Relaxed point defects in NbNaSSe (P-6m2)

Each is one defect in a periodic cell, named by the atoms that it adds and removes. Nearby atoms may have rearranged, and its site needn't be the most stable one. Unless it was free, the lattice is the bulk crystal's, which may come from another functional.

Na in place of one Nb atom (Na19Nb17S18Se18, charge -1, atomic moments summing to 0.8 μB), relaxed in r2SCAN:
72
Lattice="10.4761 0 0 5.238 9.0725 0 0 0 14.4383" pbc="T T T"
S 12.226 5.029 1.52
S 10.475 8.066 1.524
S 13.984 8.074 1.521
S 6.979 2.03 1.552
S 3.612 2.088 1.575
S 10.336 2.113 1.587
S 5.26 5.024 1.555
S 8.707 5.031 1.566
S 6.994 7.902 1.58
Na 0.039 0.026 3.369
Na 3.465 0.018 3.376
Na 1.747 2.99 3.379
Na 10.479 6.047 3.438
Na 13.969 6.053 3.436
Na 12.229 9.07 3.44
Na 5.25 3.031 3.49
Na 8.705 3.035 3.502
Na 6.981 6.033 3.501
Se 1.75 1.011 5.544
Se 5.238 1.005 5.544
Se 8.738 1.004 5.544
Se 3.487 4.037 5.544
Se 10.488 4.037 5.545
Se 5.236 7.068 5.544
Se 8.739 7.066 5.545
Se 12.226 7.06 5.542
Se 6.985 4.036 5.558
Nb 3.485 2.011 7.217
Nb 6.979 2.001 7.216
Nb 10.471 2.012 7.217
Nb 5.223 5.042 7.216
Nb 8.734 5.042 7.217
Nb 12.217 5.038 7.216
Nb 6.979 8.061 7.217
Nb 10.473 8.06 7.216
Nb 13.962 8.06 7.216
Se 1.75 1.011 8.89
Se 5.238 1.004 8.889
Se 8.737 1.003 8.888
Se 3.487 4.036 8.889
Se 6.985 4.035 8.875
Se 10.488 4.036 8.888
Se 5.236 7.068 8.889
Se 8.739 7.066 8.889
Se 12.226 7.06 8.892
Na 5.249 3.03 10.944
Na 8.705 3.035 10.93
Na 6.981 6.031 10.931
Na 10.479 6.047 10.996
Na 13.969 6.053 10.998
Na 12.229 9.069 10.994
Na 0.038 0.025 11.064
Na 3.465 0.018 11.059
Na 1.747 2.989 11.056
S 10.334 2.113 12.846
S 6.979 2.031 12.881
S 3.612 2.09 12.859
S 5.259 5.025 12.878
S 8.707 5.031 12.867
S 12.226 5.029 12.914
S 6.993 7.903 12.853
S 10.475 8.066 12.909
S 13.984 8.075 12.912
Na 1.734 1.007 14.436
Nb 5.298 1.049 14.436
Nb 8.673 1.067 14.436
Nb 6.992 4.035 14.436
Nb 3.573 4.06 14.436
Nb 10.392 4.086 14.436
Nb 5.267 6.974 14.436
Nb 8.735 6.971 14.436
Nb 12.23 7.059 14.436

Na in place of one Nb atom (Na19Nb17S18Se18, charge -3, atomic moments summing to 0.8 μB), relaxed in r2SCAN:
72
Lattice="10.4761 0 0 5.238 9.0725 0 0 0 14.4383" pbc="T T T"
Na 1.747 1.009 0
S 12.219 5.037 1.53
S 10.474 8.061 1.533
S 13.967 8.062 1.537
S 6.987 2.026 1.56
S 3.612 2.086 1.587
S 10.358 2.096 1.584
S 5.252 5.037 1.559
S 8.71 5.031 1.555
S 6.994 7.92 1.584
Na 0.044 0.026 3.3
Na 3.457 0.026 3.308
Na 1.75 2.979 3.307
Na 6.986 0.002 3.38
Na 5.264 3.039 3.432
Na 8.707 3.036 3.437
Na 3.496 6.048 3.379
Na 6.984 6.023 3.439
Na 10.471 6.045 3.38
Se 1.749 1.011 5.542
Se 5.238 1.006 5.541
Se 8.738 1.005 5.541
Se 3.489 4.036 5.542
Se 10.488 4.036 5.542
Se 5.237 7.067 5.541
Se 8.738 7.067 5.543
Se 12.225 7.06 5.539
Se 6.987 4.036 5.554
Nb 3.485 2.011 7.217
Nb 6.979 2.001 7.216
Nb 10.471 2.011 7.216
Nb 5.224 5.042 7.217
Nb 8.732 5.041 7.217
Nb 12.217 5.038 7.216
Nb 6.978 8.061 7.217
Nb 10.472 8.06 7.216
Nb 13.962 8.061 7.216
Se 1.749 1.011 8.892
Se 5.238 1.006 8.892
Se 8.738 1.005 8.892
Se 3.489 4.035 8.892
Se 6.987 4.034 8.879
Se 10.488 4.036 8.89
Se 5.237 7.067 8.892
Se 8.738 7.067 8.891
Se 12.226 7.06 8.894
Na 5.263 3.039 11.003
Na 8.707 3.037 10.996
Na 6.983 6.024 10.994
Na 0.042 0.026 11.134
Na 3.457 0.026 11.127
Na 6.986 0.002 11.053
Na 1.749 2.982 11.125
Na 3.495 6.048 11.053
Na 10.47 6.046 11.053
S 3.61 2.087 12.848
S 6.987 2.026 12.873
S 10.358 2.097 12.85
S 5.251 5.037 12.875
S 8.711 5.03 12.878
S 12.219 5.038 12.903
S 6.993 7.922 12.85
S 10.474 8.062 12.901
S 13.966 8.062 12.897
Nb 5.312 1.036 14.436
Nb 8.675 1.031 14.436
Nb 6.986 4.034 14.436
Nb 3.557 4.084 14.436
Nb 10.411 4.082 14.436
Nb 5.232 6.998 14.436
Nb 8.741 6.981 14.436
Nb 12.224 7.057 14.436

Na in place of one Nb atom (Na19Nb17S18Se18, charge +1, atomic moments summing to 0.8 μB), loosely relaxed in r2SCAN:
72
Lattice="10.4761 0 0 5.238 9.0725 0 0 0 14.4383" pbc="T T T"
Nb 1.748 1.008 0.002
Nb 5.241 1.016 0.003
Nb 8.733 1.008 0.002
Nb 3.496 4.033 0.001
Nb 6.987 4.033 0.002
Nb 10.479 4.031 0.001
Nb 5.241 7.055 0.001
Nb 8.73 7.055 0.001
Nb 12.231 7.053 0
S 3.487 2.023 1.54
S 6.985 2.021 1.54
S 10.474 2.011 1.538
S 5.237 5.037 1.542
S 8.725 5.032 1.537
S 12.227 5.03 1.538
S 6.977 8.059 1.538
S 10.48 8.063 1.533
S 13.974 8.058 1.538
Na 3.495 0.004 3.393
Na 7.003 0.009 3.408
Na 5.234 3.026 3.448
Na 3.493 6.037 3.446
Na 6.985 6.042 3.44
Na 10.482 6.049 3.391
Na 10.481 0.021 3.483
Na 8.756 3.01 3.483
Na 12.184 3.001 3.49
Se 1.853 0.93 5.52
Se 5.253 0.984 5.527
Se 8.661 0.962 5.532
Se 10.466 4.17 5.518
Se 8.757 7.075 5.495
Se 12.21 7.083 5.522
Se 3.451 4.005 5.599
Se 7.003 4.022 5.585
Se 5.241 7.065 5.58
Nb 3.565 1.906 7.222
Nb 6.92 1.946 7.221
Na 10.499 2.03 7.221
Nb 5.223 5.024 7.221
Nb 8.726 5.17 7.221
Nb 12.17 5.159 7.219
Nb 7.085 7.989 7.22
Nb 13.886 8.03 7.22
Nb 10.468 8.057 7.22
Se 3.45 4.007 8.842
Se 1.854 0.93 8.922
Se 5.253 0.982 8.915
Se 8.66 0.962 8.91
Se 7.004 4.022 8.857
Se 10.466 4.17 8.923
Se 5.24 7.064 8.859
Se 8.757 7.075 8.945
Se 12.211 7.082 8.917
Na 3.494 0.005 11.049
Na 7.002 0.008 11.034
Na 10.479 0.02 10.957
Na 5.234 3.027 10.993
Na 8.756 3.009 10.961
Na 12.183 3.001 10.951
Na 3.492 6.038 10.995
Na 6.984 6.043 11.001
Na 10.482 6.051 11.051
S 3.489 2.021 12.903
S 6.983 2.02 12.903
S 10.474 2.011 12.903
S 5.238 5.036 12.899
S 8.725 5.032 12.903
S 12.227 5.028 12.901
S 6.978 8.059 12.904
S 10.478 8.066 12.909
S 13.975 8.058 12.902

Na in place of one Se atom (Na19Nb18S18Se17, charge +1), relaxed in r2SCAN:
72
Lattice="10.4761 0 0 5.238 9.0725 0 0 0 14.4383" pbc="T T T"
Nb 1.751 1.01 0.014
Nb 5.244 1.012 0.012
Nb 8.734 1.012 0.013
Nb 3.498 4.035 0.011
Nb 6.988 4.035 0.026
Nb 10.48 4.035 0.012
Nb 5.243 7.057 0.012
Nb 8.735 7.058 0.012
S 12.224 5.105 1.5
S 10.533 8.032 1.501
S 13.908 8.029 1.499
S 3.485 2.009 1.57
S 6.985 2.006 1.56
S 10.489 2.008 1.573
S 5.231 5.043 1.56
S 8.739 5.043 1.56
S 6.986 8.076 1.571
Na 12.235 3.279 3.289
Na 15.49 8.938 3.278
Na 8.956 8.953 3.295
Na 6.987 0.01 3.516
Na 5.255 3.033 3.476
Na 8.726 3.029 3.471
Na 3.502 6.045 3.515
Na 6.988 6.04 3.469
Na 10.473 6.046 3.509
Na 1.708 0.997 4.991
Se 6.999 4.041 5.532
Se 5.159 1.009 5.557
Se 8.835 1.01 5.552
Se 3.454 3.964 5.557
Se 10.532 3.958 5.557
Se 5.292 7.146 5.552
Se 8.693 7.141 5.557
Se 12.224 7.056 5.578
Nb 6.989 2.011 7.197
Nb 5.238 5.045 7.198
Nb 8.741 5.045 7.2
Nb 12.218 5.002 7.233
Nb 10.444 8.074 7.232
Nb 13.995 8.075 7.228
Nb 3.443 1.988 7.32
Nb 10.518 2 7.332
Nb 6.993 8.105 7.331
Se 5.26 1.025 8.906
Se 8.722 1.017 8.913
Se 3.521 4.043 8.909
Se 6.993 4.037 8.852
Se 10.464 4.045 8.922
Se 5.243 7.045 8.915
Se 8.736 7.041 8.922
Se 12.224 7.056 8.876
Se 1.753 1.013 8.99
Na 0.008 0.004 10.998
Na 3.494 0.005 10.995
Na 1.753 3.023 10.995
Na 5.251 3.03 10.996
Na 8.724 3.027 10.997
Na 6.986 6.039 10.997
Na 10.485 6.053 11.001
Na 13.964 6.053 10.994
Na 12.224 9.065 10.993
S 3.495 2.017 12.919
S 6.986 2.022 12.92
S 10.476 2.017 12.92
S 5.244 5.037 12.92
S 8.725 5.036 12.92
S 12.223 5.017 12.886
S 6.985 8.061 12.92
S 10.456 8.075 12.886
S 13.988 8.076 12.886
Nb 12.225 7.059 14.381

Na in place of one Se atom (Na19Nb18S18Se17, charge -1, atomic moments summing to 1.4 μB), relaxed in r2SCAN:
72
Lattice="10.4761 0 0 5.238 9.0725 0 0 0 14.4383" pbc="T T T"
Nb 6.991 4.036 0.008
S 3.491 2.013 1.541
S 6.987 2.012 1.548
S 10.483 2.009 1.536
S 5.236 5.045 1.547
S 8.74 5.046 1.545
S 12.223 5.068 1.515
S 10.513 8.044 1.512
S 13.909 8.029 1.496
S 6.986 8.074 1.537
Na 8.885 9.01 3.332
Na 15.526 8.962 3.264
Na 12.243 3.154 3.353
Na 6.989 0.041 3.544
Na 5.238 3.029 3.492
Na 8.758 3.034 3.483
Na 3.51 6.039 3.529
Na 7.001 6.063 3.481
Na 10.48 6.05 3.523
Na 1.579 0.821 5.143
Se 7.006 4.047 5.542
Se 5.167 1.02 5.56
Se 8.856 1.034 5.563
Se 3.46 3.992 5.557
Se 10.532 4.002 5.566
Se 5.306 7.14 5.564
Se 8.713 7.128 5.573
Se 12.244 7.078 5.576
Nb 6.996 2.019 7.215
Nb 5.237 5.048 7.22
Nb 12.226 5.035 7.244
Nb 8.752 5.055 7.225
Nb 10.468 8.076 7.242
Nb 13.998 8.083 7.242
Nb 3.413 1.999 7.29
Nb 10.508 2.09 7.36
Nb 7.025 8.008 7.389
Se 5.245 1.033 8.901
Se 8.717 1.018 8.935
Se 3.511 4.037 8.915
Se 6.994 4.035 8.87
Se 12.238 7.075 8.894
Se 1.745 0.998 8.974
Se 10.48 4.091 8.958
Se 5.208 7.024 8.956
Se 8.793 7.029 8.969
Na 3.495 0.007 10.965
Na 6.976 0.007 10.964
Na 1.75 3.008 10.964
Na 5.251 3.03 10.965
Na 8.729 3.03 10.969
Na 6.991 6.044 10.965
Na 13.953 6.041 10.988
Na 10.506 6.062 11.011
Na 15.709 9.069 10.964
S 3.498 2.018 12.888
S 6.985 2.025 12.897
S 10.471 2.012 12.883
S 5.247 5.036 12.898
S 8.729 5.039 12.897
S 12.225 5.014 12.875
S 6.981 8.061 12.882
S 10.465 8.08 12.876
S 13.97 8.067 12.876
Nb 1.748 1.007 14.421
Nb 5.244 1.015 14.429
Nb 8.733 1.012 14.428
Nb 3.499 4.032 14.428
Nb 10.482 4.024 14.426
Nb 12.211 7.044 14.385
Nb 5.244 7.059 14.427
Nb 8.728 7.067 14.425

Na in place of one S atom (Na19Nb18S17Se18, charge +1), loosely relaxed in r2SCAN:
72
Lattice="10.4761 0 0 5.238 9.0725 0 0 0 14.4383" pbc="T T T"
Nb 5.232 1.007 0.016
Nb 8.724 7.053 0.013
Nb 12.218 7.052 0.016
S 3.421 2.011 1.539
S 7.04 2.013 1.536
S 5.236 5.04 1.527
S 8.759 4.978 1.534
S 12.182 4.978 1.539
S 6.945 8.118 1.534
S 13.994 8.112 1.536
S 10.466 8.057 1.552
Na 10.534 2.027 2.34
Na 5.24 3.012 3.435
Na 6.995 6.053 3.438
Na 13.958 6.055 3.436
Na 10.476 6.059 3.465
Na 8.741 9.067 3.464
Na 12.207 9.065 3.46
Na 8.421 3.191 3.641
Na 5.223 8.713 3.647
Na 2.074 3.216 3.658
Se 1.732 1.021 5.501
Se 5.244 1.02 5.532
Se 8.75 1.02 5.508
Se 10.481 4.016 5.503
Se 8.727 7.056 5.531
Se 12.235 7.056 5.532
Se 3.567 4.075 5.619
Se 6.925 4.072 5.614
Se 5.243 6.983 5.616
Nb 3.482 2.005 7.209
Nb 6.985 2.006 7.211
Nb 10.472 2.013 7.203
Nb 8.733 5.035 7.21
Nb 12.211 5.036 7.21
Nb 6.981 8.067 7.211
Nb 10.473 8.061 7.194
Nb 13.962 8.067 7.212
Nb 5.236 5.036 7.309
Se 1.747 1.013 8.873
Se 5.242 1.005 8.869
Se 8.739 1.013 8.875
Se 3.464 4.016 8.913
Se 7.023 4.017 8.915
Se 10.481 4.033 8.873
Se 5.243 7.096 8.915
Se 8.741 7.063 8.868
Se 12.221 7.063 8.87
Na 3.504 0 10.949
Na 6.98 6.046 10.946
Na 10.481 6.06 10.949
Na 10.476 0.024 10.981
Na 5.241 3.035 10.954
Na 8.751 3.013 10.981
Na 12.203 3.014 10.979
Na 3.5 6.045 10.954
Na 12.215 9.07 10.95
S 3.505 2.012 12.877
S 6.967 2.005 12.882
S 10.474 2.015 12.894
S 5.24 5.044 12.915
S 8.726 5.06 12.873
S 12.222 5.054 12.876
S 7.001 8.05 12.873
S 10.471 8.061 12.922
S 13.946 8.056 12.882
Nb 1.745 0.993 14.361
Nb 8.739 1.012 14.373
Nb 3.467 4.02 14.433
Nb 7.012 4.018 14.432
Nb 10.464 4.041 14.362
Nb 5.238 7.091 14.432

Na in place of one S atom (Na19Nb18S17Se18, charge -1), loosely relaxed in r2SCAN:
72
Lattice="10.4761 0 0 5.238 9.0725 0 0 0 14.4383" pbc="T T T"
S 3.38 1.982 1.529
S 7.074 1.995 1.519
S 5.221 5.016 1.524
S 8.737 5.023 1.523
S 12.178 5.008 1.531
S 6.932 8.051 1.53
S 10.463 8.064 1.529
S 14.005 8.051 1.544
Na 10.606 2.148 2.105
Na 5.244 2.963 3.339
Na 6.977 6.044 3.391
Na 10.466 6.054 3.404
Na 13.957 6.052 3.385
Na 8.716 9.051 3.402
Na 12.224 9.062 3.391
Na 5.222 8.799 3.543
Na 2.051 3.229 3.605
Na 8.47 3.184 3.552
Se 1.738 1.026 5.503
Se 5.243 1.016 5.521
Se 8.744 1.023 5.51
Se 10.483 4.023 5.505
Se 8.728 7.056 5.525
Se 12.233 7.057 5.524
Se 3.564 4.07 5.595
Se 6.941 4.06 5.582
Se 5.242 7.017 5.582
Nb 3.488 2.007 7.204
Nb 6.981 2.007 7.205
Nb 10.472 2.017 7.201
Nb 8.733 5.035 7.205
Nb 12.217 5.037 7.205
Nb 6.982 8.071 7.204
Nb 10.472 8.061 7.19
Nb 13.96 8.07 7.205
Nb 5.243 5.046 7.273
Se 1.75 1.017 8.873
Se 5.242 1.003 8.87
Se 8.736 1.016 8.875
Se 3.482 4.021 8.9
Se 7.012 4.019 8.9
Se 10.483 4.037 8.875
Se 5.242 7.096 8.899
Se 8.74 7.064 8.868
Se 12.22 7.064 8.87
Na 3.491 0.001 10.998
Na 6.98 0.007 10.998
Na 10.472 0.042 11.025
Na 5.246 3.003 11.008
Na 8.745 3.018 11.028
Na 12.215 3.025 11.029
Na 3.505 6.042 10.971
Na 6.952 6.031 10.958
Na 10.469 6.055 11.011
S 8.673 5.073 12.849
S 6.98 8.02 12.837
S 13.954 8.036 12.845
S 3.482 2.004 12.878
S 6.998 2.004 12.889
S 10.473 2.042 12.907
S 5.221 5.013 12.879
S 12.249 5.073 12.856
S 10.472 8.079 12.899
Nb 10.448 4.138 14.331
Nb 1.679 0.896 14.36
Nb 8.825 0.915 14.395
Nb 5.235 1.012 14.434
Nb 3.463 4.027 14.423
Nb 6.992 4.048 14.42
Nb 5.229 7.037 14.406
Nb 8.705 7.055 14.42
Nb 12.231 7.058 14.424

Na in place of one S atom (Na19Nb18S17Se18, charge -3), loosely relaxed in r2SCAN:
72
Lattice="10.4761 0 0 5.238 9.0725 0 0 0 14.4383" pbc="T T T"
S 3.402 2.009 1.52
S 7.01 1.986 1.536
S 5.233 5.038 1.513
S 8.75 5.029 1.524
S 12.206 5.013 1.539
S 6.939 8.124 1.501
S 10.458 8.064 1.524
S 13.97 8.061 1.562
Na 10.616 2.01 1.982
Na 5.228 2.993 3.342
Na 3.48 -0.001 3.387
Na 10.474 6.048 3.388
Na 13.959 6.048 3.385
Na 6.995 6.077 3.351
Na 12.217 9.066 3.392
Na 8.519 3.136 3.517
Na 1.985 3.197 3.583
Na 5.197 8.818 3.559
Se 1.73 1.02 5.51
Se 5.239 1.015 5.525
Se 8.735 1.016 5.515
Se 10.474 4.019 5.505
Se 8.723 7.052 5.528
Se 12.225 7.053 5.529
Se 3.545 4.057 5.592
Se 6.952 4.052 5.569
Se 5.24 7.01 5.583
Nb 3.476 1.993 7.217
Nb 6.975 2.002 7.219
Nb 10.475 2.021 7.213
Nb 8.74 5.023 7.218
Nb 12.195 5.03 7.215
Nb 6.973 8.08 7.219
Nb 10.465 8.062 7.201
Nb 13.955 8.062 7.217
Nb 5.245 5.04 7.274
Se 1.739 1.016 8.904
Se 5.235 0.999 8.89
Se 8.733 1.012 8.894
Se 3.474 4.02 8.906
Se 7.008 4.017 8.911
Se 10.476 4.031 8.902
Se 5.237 7.087 8.914
Se 8.732 7.062 8.884
Se 12.212 7.061 8.887
Na 3.488 0.002 11.021
Na 6.981 0.005 11.02
Na 5.263 3.034 10.983
Na 3.516 6.038 10.985
Na 6.979 6.029 10.971
Na 10.469 6.05 11.031
Na 10.471 0.048 11.057
Na 8.763 3.009 11.053
Na 12.186 3.006 11.054
S 3.54 2.046 12.814
S 12.26 5.068 12.839
S 6.978 8.006 12.817
S 13.954 8.028 12.844
S 6.976 2.023 12.87
S 10.459 2.028 12.949
S 5.247 5.036 12.88
S 8.691 5.058 12.858
S 10.475 8.067 12.886
Nb 1.814 0.962 14.287
Nb 8.709 0.922 14.404
Nb 5.228 1.018 14.417
Nb 3.487 4.034 14.4
Nb 6.999 4.028 14.421
Nb 10.497 4.142 14.36
Nb 12.236 7.049 14.42
Nb 5.217 7.074 14.402
Nb 8.709 7.057 14.412

Na in place of one S atom (Na19Nb18S17Se18, charge -2, atomic moments summing to 1 μB), loosely relaxed in r2SCAN:
72
Lattice="10.4761 0 0 5.238 9.0725 0 0 0 14.4383" pbc="T T T"
S 3.421 2.007 1.535
S 7.007 2.002 1.546
S 5.228 5.034 1.526
S 8.751 5.002 1.51
S 12.18 4.984 1.525
S 6.961 8.09 1.51
S 10.456 8.054 1.525
S 13.969 8.072 1.54
Na 10.624 2.145 2.006
Na 5.237 2.99 3.364
Na 10.469 6.043 3.4
Na 6.995 6.058 3.374
Na 13.953 6.055 3.386
Na 8.716 9.065 3.402
Na 12.219 9.067 3.398
Na 5.21 8.846 3.531
Na 8.499 3.126 3.551
Na 2.019 3.184 3.617
Se 1.739 1.017 5.523
Se 5.241 1.017 5.528
Se 8.738 1.014 5.526
Se 10.478 4.02 5.518
Se 8.727 7.056 5.53
Se 12.227 7.059 5.529
Se 3.556 4.069 5.6
Se 6.949 4.06 5.581
Se 5.244 7.024 5.576
Nb 3.484 2.002 7.219
Nb 6.978 2.005 7.22
Nb 10.478 2.022 7.213
Nb 8.743 5.028 7.219
Nb 12.204 5.035 7.214
Nb 6.98 8.076 7.223
Nb 10.467 8.063 7.203
Nb 13.959 8.064 7.219
Nb 5.249 5.052 7.278
Se 1.746 1.015 8.896
Se 5.24 1.002 8.885
Se 8.737 1.011 8.889
Se 3.479 4.026 8.901
Se 7.012 4.021 8.906
Se 10.482 4.032 8.894
Se 5.24 7.089 8.909
Se 8.738 7.06 8.882
Se 12.215 7.061 8.882
Na 6.982 -0.001 11.008
Na 10.472 0.032 11.036
Na 5.25 3.031 10.979
Na 8.753 3.003 11.033
Na 12.199 3.007 11.034
Na 3.513 6.041 10.972
Na 6.96 6.034 10.96
Na 10.47 6.047 11.019
Na 8.727 9.071 11.01
S 3.532 2.037 12.834
S 8.669 5.056 12.833
S 12.263 5.062 12.835
S 6.972 8.003 12.831
S 6.954 2.022 12.856
S 10.467 2.002 12.92
S 5.235 5.032 12.885
S 13.959 8.024 12.852
S 10.472 8.066 12.887
Nb 1.815 0.958 14.319
Nb 10.465 4.107 14.307
Nb 5.228 1.012 14.426
Nb 8.679 0.97 14.371
Nb 3.487 4.031 14.415
Nb 6.986 4.024 14.419
Nb 8.712 7.04 14.405
Nb 12.228 7.04 14.424
Nb 5.226 7.062 14.418

Nb in place of one Na atom (Na17Nb19S18Se18, charge +2), loosely relaxed in r2SCAN:
72
Lattice="10.4761 0 0 5.238 9.0725 0 0 0 14.4383" pbc="T T T"
Nb 5.236 1.008 0.021
Nb 8.71 1.009 0.007
Nb 3.49 4.031 0.024
Nb 6.988 4.036 0.019
Nb 5.229 7.049 0.024
Nb 1.732 1.002 0.067
Nb 10.48 4.029 0.059
Nb 8.725 7.065 0.058
Nb 12.24 7.068 0.053
S 6.973 2.019 1.549
S 10.427 1.933 1.617
S 3.493 2.014 1.558
S 5.236 5.03 1.552
S 8.723 5.035 1.571
S 12.233 5.037 1.573
S 6.905 8.065 1.633
S 10.481 8.073 1.568
S 14.03 8.113 1.619
Nb 0.05 0.036 3.443
Na 6.97 0.015 3.461
Na 5.235 3.024 3.458
Na 12.219 3.035 3.46
Na 8.711 3.056 3.465
Na 3.502 6.046 3.465
Na 7.002 6.014 3.464
Na 10.482 6.05 3.459
Na 8.758 9.06 3.464
Se 8.836 0.992 5.438
Se 1.689 0.956 5.474
Se 5.243 1.002 5.516
Se 3.488 4.039 5.507
Se 6.994 4.037 5.508
Se 10.484 4.054 5.527
Se 8.751 7.052 5.528
Se 12.223 7.057 5.522
Se 5.289 7.159 5.453
Nb 3.47 2.004 7.164
Nb 7.005 1.994 7.157
Nb 10.479 2.05 7.191
Nb 8.718 5.032 7.194
Nb 12.233 5.038 7.192
Nb 5.231 5.051 7.158
Nb 7.017 8.048 7.207
Nb 10.48 8.066 7.194
Nb 13.963 8.057 7.162
Se 1.752 1.015 8.848
Se 5.247 1.033 8.83
Se 8.743 1.008 8.834
Se 3.518 4.027 8.833
Se 6.969 4.021 8.83
Se 5.242 7.059 8.836
Se 10.486 4.043 8.873
Se 8.752 7.054 8.882
Se 12.241 7.067 8.861
Na 0.002 0 10.98
Na 3.496 -0.001 10.977
Na 6.98 0.003 10.971
Na 1.749 3.029 10.977
Na 5.23 3.023 10.978
Na 8.73 3.029 10.975
Na 3.492 6.044 10.972
Na 6.989 6.046 10.976
Na 10.487 6.05 10.987
S 3.47 2.004 12.932
S 6.973 2.018 12.91
S 10.476 2.017 12.949
S 5.233 5.041 12.917
S 8.744 5.049 12.948
S 12.207 5.043 12.95
S 10.47 8.048 12.948
S 13.959 8.057 12.933
S 6.979 8.065 12.954

Nb in place of one Na atom (Na17Nb19S18Se18, charge +4), loosely relaxed in r2SCAN:
72
Lattice="10.4761 0 0 5.238 9.0725 0 0 0 14.4383" pbc="T T T"
Nb 5.241 1.01 0.031
Nb 3.493 4.034 0.03
Nb 6.988 4.035 0.032
Nb 1.738 1.004 0.078
Nb 8.738 1.009 0.078
Nb 10.479 4.035 0.066
Nb 5.243 7.063 0.075
Nb 8.727 7.062 0.065
Nb 12.233 7.064 0.068
S 3.502 2.02 1.557
S 6.969 2.022 1.559
S 5.236 5.024 1.561
S 8.723 5.037 1.571
S 12.229 5.037 1.57
S 10.477 8.071 1.568
S 14.005 8.085 1.648
S 10.47 1.973 1.654
S 6.944 8.078 1.65
Na 10.481 6.05 3.443
Nb 15.689 9.065 3.378
Na 3.531 0 3.467
Na 6.94 0.013 3.466
Na 5.238 3.024 3.454
Na 1.774 3.061 3.466
Na 8.7 3.074 3.462
Na 3.476 5.998 3.471
Na 7.013 5.999 3.464
Se 1.667 0.96 5.419
Se 8.822 0.979 5.411
Se 5.263 7.167 5.407
Se 5.243 1.015 5.509
Se 3.503 4.031 5.511
Se 6.986 4.034 5.503
Se 10.486 4.065 5.522
Se 8.763 7.048 5.522
Se 12.204 7.049 5.528
Nb 3.457 1.987 7.148
Nb 7.017 1.992 7.142
Nb 5.239 5.075 7.144
Nb 13.949 8.048 7.147
Nb 10.474 2.053 7.157
Nb 8.7 5.022 7.182
Nb 12.252 5.022 7.185
Nb 7.023 8.036 7.162
Nb 10.471 8.099 7.187
Se 1.74 1.004 8.811
Se 5.25 1.048 8.823
Se 8.751 1.004 8.808
Se 3.532 4.021 8.818
Se 6.962 4.018 8.813
Se 10.485 4.039 8.849
Se 5.246 7.072 8.811
Se 12.235 7.065 8.837
Se 8.743 7.057 8.854
Na 0.001 0.002 10.99
Na 3.493 0 10.982
Na 6.99 0.002 10.984
Na 1.748 3.023 10.981
Na 5.242 3.026 11.006
Na 8.735 3.025 10.981
Na 10.484 6.048 10.984
Na 3.495 6.051 10.981
Na 6.987 6.051 10.981
S 3.474 2.005 12.947
S 7 2.008 12.946
S 5.238 5.058 12.947
S 10.474 2.008 12.979
S 8.74 5.048 12.96
S 12.208 5.045 12.959
S 10.474 8.047 12.96
S 6.973 8.068 12.976
S 13.973 8.065 12.979

Nb in place of one Na atom (Na17Nb19S18Se18, charge -2, atomic moments summing to 1.6 μB), loosely relaxed in r2SCAN:
72
Lattice="10.4761 0 0 5.238 9.0725 0 0 0 14.4383" pbc="T T T"
Nb 8.738 0.985 0.019
Nb 5.246 7.102 0.031
S 3.506 2.013 1.53
S 6.985 2.007 1.545
S 10.5 2.057 1.537
S 5.241 5.038 1.535
S 8.724 5.028 1.54
S 12.217 5.021 1.539
S 10.477 8.048 1.535
S 7.085 8.025 1.568
S 13.859 8.004 1.607
Nb 5.227 9.037 2.595
Na 5.243 3.026 3.441
Na 3.46 0.014 3.494
Na 6.998 0.013 3.508
Na 1.744 2.97 3.487
Na 8.744 2.962 3.486
Na 3.517 6.046 3.498
Na 10.478 6.046 3.45
Na 6.95 6.064 3.495
Se 1.702 0.977 5.557
Se 5.233 1.003 5.557
Se 8.768 0.976 5.561
Se 3.487 4.024 5.554
Se 6.987 4.025 5.559
Se 10.475 4.026 5.571
Se 12.219 7.05 5.576
Se 5.235 7.096 5.563
Se 8.729 7.053 5.574
Nb 3.464 1.993 7.228
Nb 6.986 1.992 7.229
Nb 10.466 1.999 7.247
Nb 5.225 5.04 7.226
Nb 8.722 5.029 7.239
Nb 12.213 5.026 7.24
Nb 6.969 8.056 7.248
Nb 10.466 8.055 7.242
Nb 13.963 8.054 7.248
Se 1.745 1.003 8.923
Se 5.234 1.012 8.9
Se 8.727 1.004 8.92
Se 3.496 4.022 8.897
Se 6.979 4.025 8.896
Se 10.476 4.031 8.917
Se 5.235 7.047 8.919
Se 8.731 7.05 8.917
Se 12.219 7.049 8.918
Na 1.746 3.009 11.002
Na 5.25 3.027 11
Na 8.735 3.01 10.995
Na 3.5 6.038 11.005
Na 6.975 6.04 10.996
Na 10.479 6.043 11.008
Na 5.235 9.061 11.003
Na 8.727 9.066 10.999
Na 12.228 9.069 11
S 3.515 2.017 12.873
S 6.995 2.013 12.878
S 10.47 2 12.898
S 5.248 5.04 12.892
S 8.716 5.02 12.862
S 12.235 5.018 12.876
S 6.981 8.05 12.888
S 10.481 8.068 12.867
S 13.971 8.054 12.902
Nb 1.777 1.01 14.411
Nb 5.25 1.009 14.42
Nb 3.499 4.027 14.425
Nb 7.001 4.029 14.422
Nb 10.466 4.06 14.413
Nb 8.762 7.024 14.395
Nb 12.206 7.028 14.407
